Relaxed crystal structures

Fe4Al13 (C2/m), relaxed in r2SCAN:
{"group": "C2/m", "cell": {"a": 15.318, "b": 8, "c": 12.318, "beta": 107.78}, "sites": [["Fe", "4i", 0.0967, 0, 0.5144], ["Fe", "4i", 0.098, 0, 0.8764], ["Fe", "4i", 0.4091, 0, 0.512], ["Fe", "4i", 0.4153, 0, 0.118], ["Fe", "8j", 0.1805, 0.2942, 0.2233], ["Al", "2a", 0, 0, 0], ["Al", "4h", 0, 0.251, 0.5], ["Al", "4i", 0.0207, 0, 0.671], ["Al", "4i", 0.1743, 0, 0.2186], ["Al", "4i", 0.1945, 0, 0.7287], ["Al", "4i", 0.2599, 0, 0.5441], ["Al", "4i", 0.2629, 0, 0.9637], ["Al", "4i", 0.415, 0, 0.7135], ["Al", "4i", 0.4259, 0, 0.9202], ["Al", "4i", 0.4338, 0, 0.3265], ["Al", "8j", 0.0072, 0.2342, 0.1688], ["Al", "8j", 0.1318, 0.2134, 0.3907], ["Al", "8j", 0.1376, 0.2185, 0.0225], ["Al", "8j", 0.1779, 0.2794, 0.8352], ["Al", "8j", 0.1854, 0.2828, 0.6113]]}

CaFe4Al8 (I4/mmm), relaxed in r2SCAN:
{"group": "I4/mmm", "cell": {"a": 8.757, "c": 5.032}, "sites": [["Ca", "2a", 0, 0, 0], ["Fe", "8f", 0.25, 0.25, 0.25], ["Al", "8i", 0.3392, 0, 0], ["Al", "8j", 0.2735, 0.5, 0]]}

Fe3Al8 (C2/c), relaxed in r2SCAN:
{"group": "C2/c", "cell": {"a": 11.227, "b": 6.391, "c": 8.587, "beta": 104.7}, "sites": [["Fe", "4e", 0, 0.0783, 0.25], ["Fe", "8f", 0.1758, 0.4278, 0.4248], ["Al", "8f", 0.0602, 0.4268, 0.1384], ["Al", "8f", 0.0968, 0.1292, 0.5473], ["Al", "8f", 0.1292, 0.2146, 0.894], ["Al", "8f", 0.2234, 0.1148, 0.2805]]}
